Relaxed structures from a DFT study of interstitial H near the interface of HfO2/SiO2 on Si0.75Ge0.25(001) strained to Si

They can include metastable forms and reference structures, such as a clean host or a free molecule. Learned potentials proposed many of the starting structures, and made any amorphous part.

A periodic cell (Ge22H5Hf33O130Si100, charge +1), relaxed in r2SCAN:
290
Lattice="10.8885 0 0 0 10.8885 0 1.0626 -0.3853 38.1647" pbc="T T T"
O 2.789 2.667 0.098
H 0.298 6.025 0.2
Si 1.738 6.378 0.211
O 8.246 8.158 0.213
Si 9.409 9.3 0.23
Si 1.49 1.715 0.331
Si 4.036 3.715 0.254
Si 7.128 6.984 0.367
Si 7.462 1.771 0.476
Si 9.051 3.577 0.484
Si 3.291 9 0.505
O 1.751 8.02 0.75
Ge 5.313 8.071 1.507
Ge 2.652 0.058 1.643
Si 5.654 2.697 1.643
Si 8.397 0.023 1.678
Si 3.023 5.271 1.726
Ge 8.233 5.415 1.742
Si 0.21 8.438 1.692
Ge 10.839 2.716 1.764
Si 9.801 6.795 2.948
Ge 6.813 9.549 2.886
Si 4.24 1.321 2.967
Ge 1.449 4.083 3.074
Si 6.847 4.093 3.147
Si 4.196 6.745 3.123
Si 9.646 1.284 3.21
Si 1.412 9.674 3.237
Ge 8.291 8.15 4.292
Si 5.529 -0.019 4.401
Ge 2.854 2.652 4.414
Si 2.814 8.174 4.428
Si 8.25 2.715 4.458
Si 5.547 5.444 4.529
Si 0.126 5.474 4.458
Si 10.979 0.043 4.641
Si 6.888 1.339 5.768
Si 4.17 4.068 5.809
Si 9.648 4.083 5.812
Si 1.472 6.82 5.795
Si 6.961 6.808 5.817
Si 4.203 9.515 5.815
Si 9.588 9.494 5.807
Si 1.508 1.376 5.921
Si 2.882 0.003 7.223
Ge 8.247 -0.009 7.184
Ge 5.526 2.685 7.167
Si 11.014 2.754 7.226
Ge 2.826 5.454 7.191
Si 8.319 5.458 7.19
Ge 10.957 8.125 7.183
Si 5.59 8.17 7.189
Si 4.213 1.347 8.623
Si 9.655 1.355 8.556
Si 1.466 4.108 8.605
Ge 6.916 4.094 8.558
Si 4.246 6.793 8.565
Si 9.631 6.779 8.627
Ge 1.471 9.53 8.571
Si 6.916 9.517 8.604
Si 10.956 -0.016 9.937
Si 2.874 2.777 9.933
Si 5.608 0.012 9.974
Ge 8.28 2.685 9.976
Si 5.558 5.445 9.967
Si 11.014 5.447 9.99
Ge 2.884 8.148 9.974
Si 8.281 8.169 9.974
Si 1.479 1.375 11.155
Si 9.627 4.096 11.313
Si 6.91 6.808 11.314
Si 4.291 9.538 11.314
Si 6.93 1.327 11.426
Si 4.239 4.095 11.385
Si 1.49 6.795 11.361
Si 9.62 9.528 11.381
Ge 2.883 0.087 12.532
Ge 10.988 2.641 12.567
Si 2.91 5.518 12.728
Ge 8.262 5.458 12.72
Si 11.03 8.174 12.709
Si 8.269 -0.038 12.827
Si 5.594 2.716 12.79
Ge 5.611 8.173 12.772
Ge 1.501 4.051 13.902
Si 1.578 9.583 13.908
Si 4.222 1.308 14.093
Si 9.709 1.3 14.091
Si 9.682 6.833 14.094
Si 6.92 4.083 14.19
Si 4.173 6.89 14.211
Ge 6.971 9.505 14.374
Si 10.864 5.2 15.248
Si 0.489 0.167 15.336
Si 2.587 2.49 15.25
Si 8.657 2.954 15.339
Si 3.199 8.749 15.374
Si 4.991 10.399 15.423
Si 5.782 5.743 15.473
Si 8.201 7.816 15.648
O 1.509 1.373 15.766
O 9.759 4.092 15.808
O 7.008 6.736 15.897
H 0.754 5.814 16.342
O 3.044 3.3 16.578
O 8.137 2.173 16.674
O 11.14 10.235 16.74
H 5.228 -0.051 16.828
O 2.42 8.626 16.84
O 5.064 5.403 16.893
O 8.859 8.053 17.135
Si 1.232 9.347 17.707
O 6.46 3.556 18.049
Si 2.577 3.363 18.128
Si 7.836 2.709 18.174
O 1.05 3.954 18.226
O 10.004 5.886 18.16
Si 5.29 4.645 18.296
Si 9.751 7.473 18.374
O 11.179 8.23 18.398
O 2.678 1.874 18.723
O 9.213 3.444 18.657
O 3.807 4.197 18.811
Si 10.488 4.47 18.81
O 1.935 10.243 18.853
O 7.418 1.495 19.127
O 5.932 5.576 19.456
Si 2.063 0.743 19.684
O 8.973 7.714 19.802
O 0.571 1.283 20.05
O 6.677 10.055 20.135
Si 7.535 0.533 20.406
O 10.731 4.724 20.375
O 9.135 0.254 20.573
O 2.935 0.559 21.026
Si 6.4 5.182 20.961
Si 10.39 1.027 21.208
O 7.846 4.525 21.218
Si 9.203 7.981 21.39
Hf 6.015 8.788 21.47
O 5.305 4.142 21.591
O 6.404 6.652 21.669
O 10.385 8.938 21.723
O 7.093 1.198 21.801
O 3.273 5.744 21.817
Hf 9.725 4.453 21.985
O 4.165 8.219 22.045
O 10.035 2.408 22.056
O 9.336 6.571 22.243
O 7.871 8.568 22.225
O 2.871 3.129 22.318
Si 3.909 4.351 22.344
O 1.566 7.682 22.302
O 11.038 0.266 22.487
Si 3.029 7.17 22.524
O 5.399 10.272 22.726
Hf 3.17 1.019 22.935
O 11.311 4.803 23.293
Hf 0.707 9.222 23.269
O 2.596 9.944 23.44
Hf 7.598 6.628 23.493
Hf 6.596 0.838 23.685
O 4.924 1.951 23.733
O 1.608 1.796 23.878
O 3.861 4.585 24.002
O 6.488 4.994 23.968
Hf 10.453 1.526 24.108
O 8.879 4.854 24.107
O 8.427 1.971 24.16
O 3.363 7.191 24.2
O 5.896 7.603 24.197
Hf 1.864 3.813 24.314
Hf 4.454 9.18 24.272
O 11.485 7.818 24.809
Hf 10.458 6.022 24.876
O 8.761 7.447 24.935
O 10.66 10.589 24.885
O 6.244 10.133 25.036
Hf 5.058 5.909 25.132
O 3.74 0.325 25.2
Hf 7.527 3.596 25.159
O 11.023 3.064 25.405
O 1.405 5.468 25.613
O 6.602 1.658 25.696
Hf 4.564 2.192 25.862
O 2.738 3.001 26.046
O 5.613 4 26.085
Hf 2.176 7.306 26.158
O 3.737 8.76 26.178
O 6.736 6.255 26.463
O 3.785 6.015 26.662
O 8.634 9.762 26.672
O 9.822 5.988 26.757
Hf 6.849 -0.249 26.892
Hf 8.334 7.574 26.921
Hf 10.552 10.412 26.935
O 1.481 0.769 26.996
O 1.303 9.108 27.017
Hf 3.046 10.467 27.039
O 8.027 3.741 27.053
O 9.957 1.446 27.179
Hf 0.97 2.71 27.296
O 4.714 0.887 27.497
O 6.529 8.795 27.672
Hf 6.543 4.904 28.031
O 1.964 6.889 28.225
O 10.004 7.931 28.177
O 7.301 1.127 28.329
O 10.422 3.906 28.352
Hf 8.912 2.486 28.518
O 2.274 3.784 28.471
O 4.937 3.663 28.607
Hf 3.411 5.466 28.638
O 8.055 6.157 28.696
Hf 9.989 5.848 28.897
O 5.265 6.377 28.989
O 2.783 9.721 29.003
O 10.649 10.326 29.026
Hf 0.859 8.504 29.128
Hf 5.642 1.881 29.34
O 0.958 1.858 29.5
Hf 5.847 8.306 29.501
O 7.329 3.45 29.552
O 5.463 10.467 29.775
O 3.777 1.5 30.045
Hf 2.395 2.955 30.344
O 11.095 6.93 30.282
O 9.306 1.861 30.424
O 2.948 5.103 30.533
O 7.472 8.206 30.485
Hf 3.659 10.361 30.621
Hf 10.935 0.48 30.73
O 9.575 4.651 30.89
O 4.448 8.445 30.96
O 0.944 9.353 31.044
O 5.89 2.492 31.399
Hf 7.969 3.215 31.533
O 1.987 0.858 31.743
O 1.096 3.678 31.802
Si 10.613 4.487 32.104
Si 7.776 8.413 32.055
O 3.539 3.374 32.226
O 7.131 4.906 32.214
Hf 11.221 7.853 32.291
O 9.93 0.086 32.444
O 2.452 7.197 32.373
O 9.228 7.867 32.392
O 7.498 9.956 32.423
Hf 2.545 5.175 32.59
Si 4.869 2.598 32.671
O 7.844 1.697 32.801
O 11.273 5.792 32.787
O 6.551 7.588 32.847
O 3.291 9.831 32.769
Hf 4.155 7.944 32.98
Si 8.447 0.232 33.062
Si 2.801 0.451 33.111
O 4.299 1.123 33.068
O 4.798 5.935 33.073
O 9.794 3.554 33.198
Si 6.445 5.938 33.208
O 5.452 3.315 34.025
O 11.343 8.631 34.133
O 1.97 0.7 34.445
O 2.541 5.276 34.564
O 7.295 5.872 34.607
O 8.284 0.013 34.686
Si 10.008 3.369 34.848
O 3.57 7.745 34.883
O 11.536 2.824 35.189
O 8.814 2.451 35.409
O 9.698 4.842 35.423
O 3.487 2.493 35.501
Si 5.118 2.74 35.525
Si 2.684 6.552 35.53
O 9.448 7.378 35.457
O 6.2 1.509 35.633
Si 1.966 1.882 35.558
Si 8.583 6.019 35.588
Si 10.926 8.079 35.576
Si 7.814 1.19 35.682
O 1.207 7.037 36.046
O 5.444 3.676 36.833
O 10.848 9.17 36.822
O 3.433 6.032 36.9
O 1.817 1.197 37.026
O 7.912 5.955 37.07
O 8.099 0.726 37.202
H 4.378 8.687 37.194
H 10.66 3.591 37.339

A periodic cell (Ge22H5Hf33O130Si100, net moment 1 μB), relaxed in r2SCAN:
290
Lattice="10.8885 0 0 0 10.8885 0 1.0626 -0.3853 38.1647" pbc="T T T"
O 2.807 2.789 0.085
O 8.312 8.149 0.143
Si 8.675 3.667 0.18
Si 4.049 3.847 0.228
Si 9.5 9.257 0.207
Si 1.522 1.822 0.332
Si 2.014 7.048 0.303
Si 4.037 9.428 0.295
Si 7.19 7.014 0.412
Si 7.453 1.677 0.497
Si 0.256 8.122 1.507
Ge 2.768 0.095 1.561
Si 5.658 2.728 1.61
Ge 5.571 8.22 1.65
Si 8.538 0.012 1.655
Si 3.087 5.499 1.651
Ge 10.892 2.863 1.776
Ge 8.309 5.409 1.756
Si 4.274 1.368 2.959
Ge 1.578 4.2 3.018
Si 9.832 6.778 2.978
Si 1.501 9.527 2.983
Ge 7.034 9.604 2.995
Si 6.903 4.08 3.117
Si 4.331 6.82 3.118
Si 9.755 1.334 3.157
Si 5.613 0.038 4.386
Ge 2.943 2.729 4.398
Si 8.329 2.72 4.432
Ge 8.408 8.142 4.368
Si 2.903 8.208 4.381
Si 0.239 -0.025 4.466
Si 0.222 5.499 4.455
Si 5.647 5.472 4.509
Si 1.578 1.364 5.817
Si 6.967 1.373 5.765
Si 4.264 4.115 5.804
Si 9.731 4.093 5.785
Si 7.039 6.817 5.833
Si 1.566 6.861 5.774
Si 4.283 9.547 5.779
Si 9.736 9.529 5.779
Ge 8.347 0.004 7.146
Si 2.961 0.04 7.177
Si 0.201 2.731 7.171
Ge 5.612 2.722 7.164
Ge 2.905 5.486 7.178
Si 8.409 5.468 7.183
Si 5.655 8.189 7.173
Ge 11.066 8.158 7.182
Si 9.731 1.368 8.538
Si 4.286 1.373 8.597
Si 1.538 4.105 8.558
Ge 7.001 4.119 8.559
Si 4.315 6.82 8.56
Si 9.72 6.803 8.607
Si 7.003 9.534 8.57
Ge 1.568 9.568 8.558
Si 5.684 0.027 9.943
Si 11.032 0.002 9.924
Si 2.941 2.794 9.913
Ge 8.356 2.696 9.966
Si 11.09 5.448 9.959
Si 5.631 5.467 9.959
Ge 2.959 8.173 9.971
Si 8.355 8.184 9.954
Si 1.548 1.396 11.146
Si 9.699 4.112 11.298
Si 1.556 6.803 11.339
Si 6.981 6.829 11.302
Si 4.368 9.562 11.301
Si 6.995 1.339 11.409
Si 4.304 4.111 11.37
Si 9.69 9.542 11.365
Ge 2.952 0.105 12.522
Ge 11.052 2.658 12.561
Si 2.97 5.529 12.717
Ge 8.328 5.472 12.707
Si 11.09 8.176 12.694
Si 8.33 -0.028 12.812
Si 5.654 2.727 12.775
Ge 5.677 8.189 12.763
Ge 1.558 4.069 13.902
Si 1.639 9.591 13.888
Si 4.281 1.326 14.092
Si 9.762 1.315 14.079
Si 9.738 6.844 14.093
Si 6.978 4.097 14.174
Si 4.23 6.906 14.199
Ge 7.028 9.519 14.366
Si 2.634 2.496 15.247
Si 10.912 5.207 15.25
Si 0.538 0.169 15.314
Si 8.704 2.962 15.336
Si 3.25 8.763 15.368
Si 5.046 10.412 15.418
Si 5.831 5.751 15.462
Si 8.245 7.826 15.64
O 1.562 1.368 15.758
O 9.81 4.095 15.815
O 7.056 6.743 15.901
H 0.792 5.817 16.355
O 3.063 3.295 16.593
O 8.167 2.185 16.672
O 11.177 10.235 16.718
H 5.283 -0.044 16.825
O 2.462 8.637 16.836
O 5.105 5.401 16.88
O 8.892 8.066 17.136
Si 1.264 9.351 17.692
Si 2.588 3.369 18.136
O 6.468 3.543 18.057
Si 7.851 2.706 18.171
O 1.062 3.962 18.243
O 10.024 5.896 18.17
Si 5.307 4.645 18.286
Si 9.778 7.485 18.374
O 11.211 8.237 18.393
O 9.22 3.453 18.665
O 2.679 1.891 18.757
O 3.82 4.211 18.807
Si 10.496 4.476 18.819
O 1.953 10.254 18.845
O 7.44 1.489 19.128
O 5.943 5.571 19.455
Si 2.058 0.744 19.693
O 8.994 7.725 19.802
O 11.444 1.265 20.055
O 6.657 10.059 20.145
Si 7.522 0.535 20.417
O 10.723 4.723 20.39
O 9.117 0.245 20.604
O 2.919 0.554 21.042
Si 6.381 5.178 20.968
Si 10.38 1.02 21.22
O 7.825 4.519 21.237
Si 9.188 7.979 21.395
Hf 5.991 8.787 21.477
O 5.277 4.145 21.595
O 6.379 6.649 21.674
O 7.064 1.201 21.808
O 3.243 5.742 21.824
O 10.36 8.941 21.75
Hf 9.709 4.45 21.995
O 4.14 8.215 22.041
O 10.021 2.404 22.064
O 9.315 6.568 22.247
O 7.849 8.561 22.223
O 2.846 3.124 22.326
O 1.541 7.681 22.313
Si 3.881 4.349 22.351
O 11.034 0.266 22.501
Si 3.005 7.169 22.53
O 5.381 10.264 22.738
Hf 3.142 1.017 22.952
O 11.285 4.799 23.308
Hf 0.686 9.219 23.288
Hf 7.573 6.623 23.498
O 2.577 9.938 23.453
Hf 6.57 0.835 23.697
O 4.896 1.944 23.746
O 1.583 1.797 23.895
O 3.832 4.584 24.009
O 6.462 4.993 23.977
Hf 10.427 1.523 24.122
O 8.852 4.849 24.112
O 8.4 1.965 24.167
O 3.338 7.191 24.206
O 5.871 7.601 24.202
Hf 1.838 3.812 24.334
Hf 4.43 9.178 24.289
O 11.455 7.812 24.822
Hf 10.422 6.017 24.894
O 8.724 7.438 24.95
O 10.628 10.584 24.896
Hf 5.03 5.907 25.143
O 6.213 10.131 25.052
O 3.709 0.32 25.217
Hf 7.494 3.59 25.171
O 10.992 3.057 25.419
O 1.373 5.463 25.627
O 6.573 1.654 25.707
Hf 4.534 2.182 25.883
O 2.709 2.994 26.059
O 5.58 3.995 26.087
Hf 2.148 7.299 26.171
O 3.707 8.755 26.191
O 6.693 6.253 26.48
O 3.751 6.006 26.667
O 8.594 9.751 26.685
O 9.784 5.978 26.768
Hf 6.81 -0.263 26.918
Hf 8.291 7.567 26.945
O 1.447 0.757 27.008
O 1.272 9.101 27.029
Hf 10.513 10.402 26.951
O 7.989 3.738 27.063
Hf 3.011 10.456 27.064
O 9.916 1.434 27.191
Hf 0.93 2.696 27.317
O 4.683 0.87 27.512
O 6.484 8.796 27.712
Hf 6.502 4.896 28.047
O 1.935 6.883 28.23
O 9.965 7.927 28.182
O 7.259 1.114 28.35
O 10.382 3.895 28.359
Hf 8.869 2.477 28.536
O 2.233 3.77 28.479
O 4.897 3.646 28.607
Hf 3.369 5.45 28.651
O 8.016 6.15 28.702
Hf 9.948 5.835 28.911
O 5.215 6.366 29.002
O 2.763 9.702 29.025
O 10.611 10.315 29.034
Hf 0.826 8.493 29.138
Hf 5.59 1.862 29.362
O 0.914 1.847 29.505
Hf 5.752 8.305 29.541
O 7.29 3.451 29.56
O 5.402 10.465 29.815
O 3.72 1.489 30.054
O 11.062 6.919 30.275
O 9.27 1.865 30.432
Hf 2.346 2.949 30.36
O 2.899 5.092 30.539
O 7.37 8.159 30.511
Hf 10.889 0.471 30.745
Hf 3.6 10.344 30.676
O 9.527 4.656 30.885
O 4.392 8.449 31.043
O 0.911 9.344 31.046
O 5.838 2.495 31.393
Hf 7.919 3.226 31.552
O 1.937 0.841 31.759
O 1.039 3.673 31.806
Si 10.561 4.491 32.107
Si 7.697 8.382 32.077
O 3.485 3.36 32.232
O 7.066 4.915 32.227
Hf 11.153 7.852 32.3
O 9.865 0.071 32.432
O 2.38 7.194 32.417
O 9.161 7.833 32.357
O 7.443 9.937 32.416
Hf 2.499 5.166 32.615
Si 4.821 2.586 32.669
O 7.789 1.682 32.778
O 11.22 5.796 32.783
O 6.488 7.577 32.905
O 3.204 9.82 32.853
O 4.255 1.099 33.038
Si 8.383 0.217 33.06
Si 2.741 0.458 33.145
O 4.712 5.927 33.086
Hf 4.044 7.933 33.113
O 9.728 3.575 33.198
Si 6.361 5.923 33.238
O 5.432 3.308 33.999
O 11.2 8.7 34.093
O 1.918 0.762 34.464
O 2.445 5.171 34.578
O 8.208 -0.003 34.676
O 7.16 5.829 34.658
Si 9.959 3.402 34.859
O 3.413 7.588 34.974
O 11.507 2.889 35.163
O 8.82 2.399 35.374
O 9.582 4.868 35.419
O 9.265 7.438 35.388
O 3.479 2.526 35.474
Si 5.107 2.779 35.525
Si 10.761 8.109 35.521
Si 1.941 1.961 35.566
Si 8.464 6.048 35.615
Si 2.443 6.422 35.6
Si 7.786 1.176 35.699
O 6.183 1.546 35.65
O 11.82 6.941 35.881
O 5.44 3.764 36.785
O 10.827 9.181 36.773
O 1.818 1.294 37.038
O 2.859 5.853 37.07
O 7.832 6.044 37.113
O 8.069 0.675 37.201
H 10.819 3.398 37.348
H 5.75 9.616 37.253
H 8.523 3.743 37.57
O 4.018 7.913 37.988

A periodic cell (Ge22H5Hf33O130Si100, net moment 1 μB), relaxed in r2SCAN:
290
Lattice="10.8885 0 0 0 10.8885 0 1.0626 -0.3853 38.1647" pbc="T T T"
Si 4.25 3.93 0.018
O 2.802 3.144 0.09
O 8.231 8.2 0.122
H 4.308 5.4 0.195
Si 9.428 9.302 0.195
Si 1.673 1.975 0.333
Si 4.02 9.43 0.294
Si 7.16 7.011 0.395
Si 1.943 7.071 0.352
Si 7.449 1.845 0.495
Si 9.101 3.617 0.489
Ge 2.828 0.187 1.514
Si 0.187 8.191 1.522
Si 8.469 0.096 1.643
Si 5.632 2.845 1.635
Ge 5.535 8.213 1.638
Ge 8.275 5.447 1.743
Ge 10.925 2.819 1.768
Si 2.834 5.668 1.966
Si 1.484 9.63 2.945
Si 4.262 1.454 2.968
Si 9.756 6.851 2.998
Ge 6.964 9.659 2.978
Ge 1.409 4.24 3.15
Si 6.872 4.173 3.148
Si 9.724 1.354 3.174
Si 4.284 6.933 3.21
Si 5.57 0.104 4.393
Ge 2.882 2.787 4.409
Si 8.301 2.784 4.436
Ge 8.344 8.22 4.375
Si 2.857 8.338 4.416
Si 0.214 0.023 4.478
Si 5.606 5.543 4.549
Si 10.978 5.585 4.537
Si 1.534 1.422 5.843
Si 6.936 1.432 5.766
Si 4.212 4.172 5.814
Si 9.643 4.158 5.849
Si 1.518 6.941 5.779
Si 4.234 9.649 5.823
Si 9.699 9.583 5.787
Si 6.991 6.896 5.865
Si 2.912 0.12 7.223
Ge 8.314 0.067 7.153
Ge 5.568 2.777 7.166
Si 11.043 2.795 7.192
Si 8.334 5.537 7.232
Ge 2.857 5.556 7.181
Ge 11.018 8.218 7.202
Si 5.603 8.265 7.195
Si 4.249 1.444 8.624
Si 9.688 1.427 8.556
Si 1.497 4.172 8.569
Ge 6.934 4.176 8.587
Si 4.267 6.882 8.574
Si 9.677 6.862 8.631
Ge 1.52 9.627 8.582
Si 6.966 9.6 8.583
Si 10.986 0.061 9.945
Si 2.902 2.864 9.93
Si 5.646 0.086 9.959
Ge 8.309 2.754 9.979
Si 5.572 5.528 9.983
Si 11.049 5.506 9.976
Ge 2.913 8.229 9.988
Si 8.313 8.246 9.97
Si 1.51 1.455 11.155
Si 9.659 4.165 11.309
Si 6.94 6.885 11.315
Si 4.332 9.612 11.313
Si 6.956 1.394 11.427
Si 4.256 4.171 11.396
Si 1.515 6.857 11.358
Si 9.647 9.598 11.384
Ge 2.914 0.157 12.527
Ge 11.014 2.711 12.572
Ge 8.29 5.524 12.716
Si 2.925 5.583 12.74
Si 11.048 8.23 12.709
Si 8.289 0.025 12.831
Si 5.613 2.78 12.788
Ge 5.64 8.24 12.78
Ge 1.519 4.114 13.922
Si 1.607 9.64 13.894
Si 4.245 1.369 14.098
Si 9.733 1.361 14.09
Si 9.701 6.891 14.104
Si 6.946 4.143 14.181
Si 4.199 6.947 14.214
Ge 6.993 9.568 14.387
Si 0.507 0.211 15.327
Si 2.601 2.535 15.255
Si 8.672 3.007 15.341
Si 10.874 5.254 15.264
Si 3.218 8.801 15.368
Si 5.007 10.458 15.43
Si 5.802 5.787 15.474
Si 8.211 7.867 15.655
O 1.528 1.412 15.776
O 9.77 4.144 15.83
O 7.016 6.79 15.914
H 0.755 5.867 16.366
O 3.053 3.327 16.598
O 8.134 2.216 16.668
O 11.147 10.266 16.726
H 5.234 0.007 16.838
O 2.422 8.651 16.828
O 5.095 5.412 16.895
O 8.864 8.085 17.152
Si 1.234 9.372 17.69
Si 2.574 3.389 18.14
O 6.437 3.535 18.09
Si 7.832 2.713 18.178
O 1.043 3.972 18.237
O 10.008 5.909 18.182
Si 5.289 4.654 18.3
Si 9.756 7.498 18.382
O 11.182 8.261 18.4
O 9.201 3.464 18.665
O 2.677 1.907 18.754
O 3.799 4.234 18.82
Si 10.48 4.484 18.819
O 1.944 10.267 18.835
O 7.448 1.476 19.12
O 5.937 5.579 19.465
Si 2.061 0.753 19.684
O 8.973 7.723 19.813
O 0.562 1.274 20.055
O 6.673 10.039 20.136
Si 7.535 0.517 20.405
O 10.72 4.718 20.389
O 9.131 0.228 20.591
O 2.93 0.544 21.025
Si 6.391 5.162 20.968
Si 10.389 1.005 21.216
O 7.833 4.498 21.227
Si 9.187 7.962 21.405
Hf 6.006 8.764 21.465
O 5.291 4.121 21.59
O 6.395 6.628 21.685
O 7.079 1.179 21.799
O 3.256 5.715 21.82
O 10.367 8.915 21.753
Hf 9.713 4.429 21.995
O 10.028 2.383 22.067
O 4.16 8.185 22.053
O 9.316 6.547 22.25
O 7.852 8.548 22.237
O 2.858 3.099 22.32
Si 3.895 4.323 22.346
O 1.557 7.656 22.303
O 11.047 0.242 22.488
Si 3.019 7.14 22.53
O 5.392 10.238 22.727
Hf 3.156 0.985 22.937
O 11.299 4.774 23.302
Hf 0.7 9.191 23.283
O 2.591 9.912 23.44
Hf 7.582 6.595 23.509
Hf 6.587 0.802 23.685
O 4.909 1.911 23.734
O 1.6 1.764 23.886
O 3.848 4.554 24.005
O 6.477 4.957 23.978
Hf 10.443 1.492 24.115
O 8.866 4.817 24.11
O 8.417 1.93 24.163
O 3.349 7.158 24.205
O 5.883 7.563 24.22
Hf 1.853 3.78 24.323
Hf 4.446 9.145 24.281
O 11.473 7.778 24.816
Hf 10.439 5.983 24.893
O 10.648 10.548 24.881
O 8.744 7.402 24.955
O 6.243 10.09 25.032
Hf 5.047 5.866 25.149
O 3.736 0.274 25.21
Hf 7.51 3.554 25.169
O 11.01 3.025 25.41
O 1.391 5.428 25.623
O 6.587 1.615 25.695
Hf 4.549 2.142 25.863
O 2.727 2.957 26.046
O 5.595 3.951 26.088
Hf 2.17 7.261 26.163
O 3.732 8.716 26.186
O 6.718 6.205 26.484
O 3.771 5.966 26.67
O 8.625 9.703 26.677
O 9.801 5.931 26.768
Hf 8.314 7.521 26.949
Hf 10.543 10.361 26.933
Hf 6.843 10.574 26.896
O 1.474 0.716 26.992
O 1.297 9.058 27.022
O 8.008 3.695 27.059
Hf 3.037 10.413 27.063
O 9.942 1.391 27.172
Hf 0.956 2.658 27.304
O 4.702 0.835 27.499
O 6.513 8.754 27.709
Hf 6.527 4.853 28.058
O 1.963 6.847 28.227
O 9.986 7.871 28.187
O 7.287 1.063 28.328
O 10.405 3.847 28.349
Hf 8.893 2.43 28.522
O 2.255 3.741 28.465
O 4.917 3.616 28.621
Hf 3.396 5.419 28.659
O 8.036 6.108 28.715
Hf 9.969 5.784 28.913
O 5.241 6.334 29.011
O 2.789 9.662 29.024
O 10.641 10.263 29.013
Hf 0.849 8.438 29.129
Hf 5.609 1.804 29.322
O 0.941 1.806 29.484
O 7.326 3.402 29.55
Hf 5.791 8.274 29.548
O 5.422 10.418 29.802
O 3.737 1.441 30.039
Hf 2.369 2.911 30.337
O 11.09 6.858 30.27
O 9.298 1.803 30.417
O 2.902 5.056 30.542
O 7.414 8.163 30.519
Hf 10.923 0.414 30.715
Hf 3.624 10.298 30.68
O 9.567 4.584 30.887
O 0.942 9.276 31.031
O 4.432 8.414 31.056
O 5.9 2.359 31.341
Hf 7.961 3.14 31.547
O 1.941 0.768 31.748
O 1.082 3.6 31.822
Si 10.604 4.426 32.107
Si 7.737 8.315 32.095
O 3.541 3.299 32.181
O 7.084 4.827 32.208
Hf 11.189 7.787 32.294
O 9.919 -0.026 32.393
O 2.421 7.121 32.426
O 9.194 7.741 32.356
O 7.49 9.851 32.516
Si 4.851 2.468 32.578
Hf 2.55 5.097 32.637
O 7.863 1.597 32.786
O 11.265 5.731 32.781
O 6.513 7.49 32.882
O 3.183 9.732 32.868
O 4.252 0.995 32.954
Si 8.471 0.138 33.08
Si 2.729 0.373 33.137
O 4.738 5.847 33.099
Hf 4.077 7.871 33.12
O 9.765 3.518 33.202
Si 6.392 5.84 33.225
O 5.516 3.159 33.884
O 11.222 8.645 34.084
O 1.931 0.706 34.468
O 2.464 5.129 34.61
O 7.209 5.759 34.637
O 8.431 -0.048 34.711
Si 9.989 3.363 34.862
O 3.459 7.531 34.988
O 11.534 2.835 35.179
O 6.226 1.278 35.449
O 3.562 2.419 35.387
O 8.803 2.42 35.393
Si 5.202 2.557 35.369
O 9.64 4.836 35.419
O 9.289 7.393 35.39
Si 1.996 1.927 35.55
Si 10.779 8.079 35.523
Si 8.501 5.994 35.607
Si 2.473 6.385 35.632
Si 7.853 1.118 35.668
O 11.857 6.935 35.908
O 5.685 3.495 36.578
O 10.807 9.175 36.759
O 1.932 1.361 37.062
O 2.88 5.84 37.121
O 7.872 5.961 37.107
O 8.061 0.778 37.226
H 5.718 9.56 37.217
H 10.672 3.657 37.335
O 3.956 7.933 38.049
